Relaxed structures from a DFT study of interstitial O in amorphous In-Ga-Zn oxide (In:Ga:Zn = 2:3:1)

They can include metastable forms and reference structures, such as a clean host or a free molecule. Learned potentials proposed many of the starting structures, and made any amorphous part.

A periodic cell (Ga36In24O103Zn12, charge -2), relaxed in r2SCAN:
175
Lattice="13.0269 0 0 0 13.0269 0 0 0 13.0269" pbc="T T T"
O 0.768 0.552 0.118
O 6.479 6.298 0.141
Ga 9.534 8.825 0.115
Ga 3.818 9.778 0.133
Ga 9.863 0.058 0.344
O 11.263 9.629 0.353
O 3.152 8.052 0.526
O 5.499 10.68 0.574
O 3.272 0.23 0.793
Ga 1.921 11.957 0.78
O 8.45 12.037 0.885
In 4.33 3.988 1.103
O 6.005 2.608 1.196
Ga 4.847 12.383 1.152
In 10.054 3.221 1.289
O 0.552 6.373 1.336
Zn 6.756 9.218 1.254
O 2.432 3.198 1.367
Ga 12.602 4.75 1.409
O 12.129 2.882 1.475
O 9.313 8.162 1.839
O 3.306 10.905 1.806
O 0.461 11.664 1.883
O 10.665 0.501 1.951
Ga 6.576 6.239 1.983
In 12.713 0.721 2.093
O 10.819 5.115 2.194
Zn 3.808 7.467 2.216
In 12.33 9.965 2.155
O 5.834 7.919 2.402
O 8.154 5.551 2.536
O 6.135 13.008 2.451
Ga 7.672 11.912 2.559
Ga 6.752 1.789 2.656
O 8.583 2.457 2.695
O 5.332 5.01 2.658
Ga 9.723 6.56 2.732
Ga 1.716 3.078 3.038
O 2.891 5.973 2.999
O 0.869 8.969 3.03
O 7.43 10.1 2.983
O 0.505 4.458 3.233
O 1.205 1.363 3.351
In 1.014 6.852 3.366
O 10.718 10.139 3.452
In 2.526 10.304 3.621
Ga 9.058 9.319 3.66
O 3.562 8.491 3.858
In 10.127 0.945 4.03
Ga 4.058 5.02 4.028
O 12.078 6.662 3.998
Zn 5.529 9.253 4.019
O 8.465 12.709 3.966
In 7.996 4.023 4.088
O 12.075 12.835 4.15
O 6.223 2.71 4.168
O 3.182 3.389 4.231
In 11.757 4.578 4.323
O 9.466 7.606 4.296
O 4.588 10.855 4.582
O 11.299 2.526 4.679
O 9.774 4.818 4.942
Zn 11.321 11.229 4.989
Zn 11.423 8.041 5.06
O 1.45 11.235 5.084
In 0.838 0.213 5.187
O 3.272 0.439 5.248
O 7.143 5.465 5.295
O 1.594 7.104 5.525
O 8.679 10.064 5.465
Ga 3.128 2.191 5.644
O 8.584 2.209 5.553
O 4.315 5.888 5.626
Ga 3.382 7.723 5.564
Ga 4.624 12.324 5.624
Zn 9.002 6.358 5.915
O 5.299 8.272 5.874
O 6.255 0.089 5.991
O 11.994 9.668 6.021
In 8.124 12.093 5.998
O 10.179 12.564 6.015
O 1.34 2.041 6.162
In 6.606 2.142 6.168
Ga 6.199 6.63 6.292
In 10.204 3.158 6.418
O 12.15 4.398 6.626
O 10.712 7.185 6.721
O 2.941 9.21 6.664
O 4.514 2.681 6.823
In 1.001 10.16 6.798
O 1.975 4.548 6.991
O 7.748 7.471 6.98
Ga 7.95 9.241 6.966
Ga 4.722 9.703 7.125
O 12.947 12.431 7.146
Ga 0.562 3.363 7.154
Ga 1.443 6.311 7.17
O 6.527 10.385 7.162
Ga 11.218 0.037 7.433
O 4.318 11.612 7.413
In 4.015 4.813 7.567
O 9.41 4.658 7.737
O 11.003 1.805 7.822
O 5.861 5.75 7.914
In 11.013 8.906 7.851
O 3.08 6.716 7.984
O 7.013 2.752 8.176
In 11.244 5.753 8.164
O 8.131 12.595 8.163
O 0.189 6.704 8.411
O 9.143 9.632 8.363
Zn 6.216 11.855 8.479
Ga 4.565 1.965 8.646
O 12.861 9.427 8.573
O 1.683 11.138 8.65
O 2.932 0.969 8.705
O 4.813 8.91 8.85
Ga 3.246 12.155 8.821
O 0.453 2.923 8.923
Ga 8.163 4.03 8.904
O 11.101 11.96 8.951
Ga 12.955 11.665 9.146
O 5.585 0.582 9.185
O 4.114 3.606 9.289
Ga 3.567 7.681 9.448
O 10.726 7.411 9.519
In 7.597 1.133 9.603
Zn 11.117 2.604 9.564
Ga 6.35 6.377 9.566
In 9.167 11.378 9.632
Ga 1.499 1.618 9.659
Ga 0.365 8.032 9.733
O 9.151 2.711 9.904
O 11.471 4.676 9.95
O 7.162 7.944 10.1
O 0.477 0.177 10.158
O 7.601 5.202 10.218
Zn 9.092 8.276 10.211
O 2.132 8.566 10.205
O 6.798 10.867 10.185
Ga 5.902 9.304 10.338
O 4.625 6.401 10.374
O 3.607 11.376 10.393
Ga 2.052 10.434 10.701
O 0.095 10.697 10.843
O 1.667 5.447 10.936
In 0.165 3.918 11.023
O 10.022 9.965 10.997
O 8.501 12.801 11.023
In 3.42 4.333 11.082
O 1.865 2.584 11.207
O 11.903 2.203 11.27
O 6.982 2.406 11.272
In 11.239 6.305 11.394
O 12.928 7.603 11.451
Ga 12.585 0.601 11.749
Ga 8.707 2.893 11.707
O 4.79 8.883 11.726
Ga 11.564 10.572 11.81
O 9.507 7.269 12.059
Zn 8.064 5.865 12.181
In 7.183 11.553 12.205
O 4.255 2.797 12.293
O 11.256 12.396 12.282
Zn 4.826 7.012 12.367
Ga 5.808 1.844 12.524
O 2.232 10.578 12.548
O 12.271 4.942 12.595
In 1.593 6.728 12.634
O 5.802 0.051 12.666
O 9.172 4.365 12.659
O 7.878 9.55 12.786
O 9.39 1.753 12.939
O 3.628 5.507 12.857
Zn 2.437 1.8 12.982

A periodic cell (Ga36In24O103Zn12, charge -2), relaxed in HSE06:
175
Lattice="13.0269 0 0 0 13.0269 0 0 0 13.0269" pbc="T T T"
O 0.775 0.551 0.127
Ga 9.536 8.815 0.127
Ga 3.805 9.759 0.148
O 6.498 6.335 0.156
O 11.26 9.633 0.337
Ga 9.892 0.068 0.362
O 3.153 8.015 0.515
O 5.478 10.685 0.589
O 3.284 0.179 0.805
Ga 1.931 11.914 0.801
O 8.463 12.063 0.868
In 4.335 3.968 1.097
Ga 4.89 12.399 1.124
O 5.997 2.604 1.185
In 10.035 3.238 1.294
O 0.556 6.352 1.339
Zn 6.757 9.251 1.266
O 2.461 3.168 1.385
Ga 12.575 4.749 1.412
O 12.095 2.889 1.473
O 9.33 8.159 1.843
O 3.252 10.829 1.812
O 0.436 11.657 1.859
O 10.689 0.486 1.967
Ga 6.562 6.25 1.992
In 12.727 0.715 2.089
In 12.32 9.963 2.139
O 10.805 5.129 2.204
Zn 3.797 7.462 2.224
O 6.163 0 2.429
O 5.829 7.935 2.414
Ga 7.702 11.936 2.548
O 5.295 5.032 2.641
O 8.131 5.569 2.569
Ga 6.758 1.813 2.654
O 8.571 2.491 2.684
Ga 9.703 6.561 2.742
Ga 1.716 3.072 3.042
O 2.868 5.98 3.02
O 0.835 8.957 3.03
O 7.477 10.129 2.961
O 0.487 4.431 3.223
O 1.198 1.36 3.352
In 1.002 6.849 3.367
O 10.731 10.152 3.446
In 2.5 10.277 3.633
Ga 9.074 9.339 3.661
O 3.537 8.479 3.874
In 10.167 0.926 4.035
Ga 4.039 5.02 4.029
O 12.104 6.634 4.035
Zn 5.488 9.236 4.032
O 8.48 12.741 3.957
In 8.005 4.024 4.112
O 6.228 2.718 4.169
O 3.174 3.388 4.238
O 12.095 12.837 4.159
In 11.758 4.57 4.33
O 9.488 7.627 4.294
O 4.579 10.856 4.574
O 11.273 2.532 4.687
O 9.781 4.827 4.946
Zn 11.342 11.227 4.996
Zn 11.432 8.023 5.074
O 1.445 11.226 5.087
In 0.849 0.209 5.192
O 3.279 0.44 5.263
O 7.15 5.473 5.301
O 1.595 7.092 5.539
O 8.661 10.089 5.459
Ga 3.13 2.191 5.648
O 8.563 2.256 5.56
O 4.312 5.878 5.628
Ga 3.374 7.71 5.578
Ga 4.626 12.316 5.623
Zn 9.004 6.375 5.909
O 5.283 8.262 5.883
O 6.26 0.089 5.969
O 12.002 9.661 6.029
In 8.131 12.111 5.981
O 10.179 12.578 6.005
O 1.343 2.043 6.155
In 6.599 2.138 6.167
Ga 6.202 6.632 6.293
In 10.194 3.169 6.42
O 12.157 4.389 6.629
O 10.716 7.182 6.738
O 2.937 9.205 6.668
O 4.513 2.681 6.829
In 1 10.143 6.793
O 1.984 4.539 7.013
O 7.745 7.494 6.958
Ga 7.949 9.26 6.962
Ga 4.715 9.697 7.135
O 12.938 12.466 7.124
Ga 0.568 3.358 7.157
Ga 1.447 6.297 7.177
O 6.512 10.376 7.169
Ga 11.219 0.061 7.416
O 4.314 11.612 7.413
In 4.019 4.818 7.576
O 10.979 1.816 7.817
O 9.432 4.653 7.757
O 5.853 5.765 7.914
In 11.018 8.896 7.856
O 3.079 6.71 7.991
O 8.125 12.591 8.142
O 7.039 2.755 8.166
In 11.255 5.749 8.167
O 9.159 9.645 8.341
O 0.196 6.689 8.416
Zn 6.215 11.85 8.487
Ga 4.547 1.964 8.646
O 12.861 9.408 8.563
O 1.654 11.15 8.599
O 2.922 0.973 8.712
Ga 3.212 12.154 8.793
O 0.449 2.916 8.921
Ga 8.175 4.028 8.912
O 4.806 8.921 8.863
O 11.108 11.979 8.929
Ga 12.953 11.684 9.133
O 5.594 0.599 9.163
O 4.112 3.609 9.293
Ga 3.569 7.685 9.444
O 10.733 7.41 9.52
In 7.596 1.141 9.581
Zn 11.117 2.615 9.561
Ga 6.35 6.382 9.565
In 9.181 11.393 9.596
Ga 1.49 1.621 9.666
Ga 0.373 8.027 9.723
O 9.152 2.712 9.916
O 11.487 4.691 9.956
O 7.166 7.947 10.092
O 0.48 0.175 10.161
O 7.595 5.204 10.211
Zn 9.101 8.29 10.216
O 2.131 8.576 10.182
O 6.784 10.862 10.198
Ga 5.902 9.296 10.35
O 4.631 6.418 10.369
O 3.547 11.401 10.375
Ga 2.032 10.431 10.709
O 0.086 10.7 10.824
In 0.154 3.915 11.041
O 1.666 5.418 10.979
O 10.025 9.992 10.963
O 8.495 12.801 10.973
In 3.405 4.296 11.092
O 1.854 2.58 11.214
O 11.922 2.197 11.258
O 6.992 2.392 11.27
In 11.26 6.323 11.384
O 12.952 7.592 11.444
Ga 8.71 2.873 11.715
O 4.799 8.886 11.745
Ga 12.601 0.602 11.755
Ga 11.555 10.584 11.797
O 9.526 7.272 12.057
Zn 8.069 5.866 12.181
In 7.218 11.561 12.187
O 4.247 2.761 12.289
O 11.267 12.403 12.284
Zn 4.832 6.999 12.361
Ga 5.814 1.841 12.513
O 2.228 10.559 12.546
O 5.831 0.048 12.647
O 12.251 4.95 12.595
In 1.591 6.708 12.647
O 9.133 4.345 12.68
O 3.658 5.469 12.843
O 7.898 9.573 12.798
O 9.418 1.752 12.943
Zn 2.447 1.77 12.998
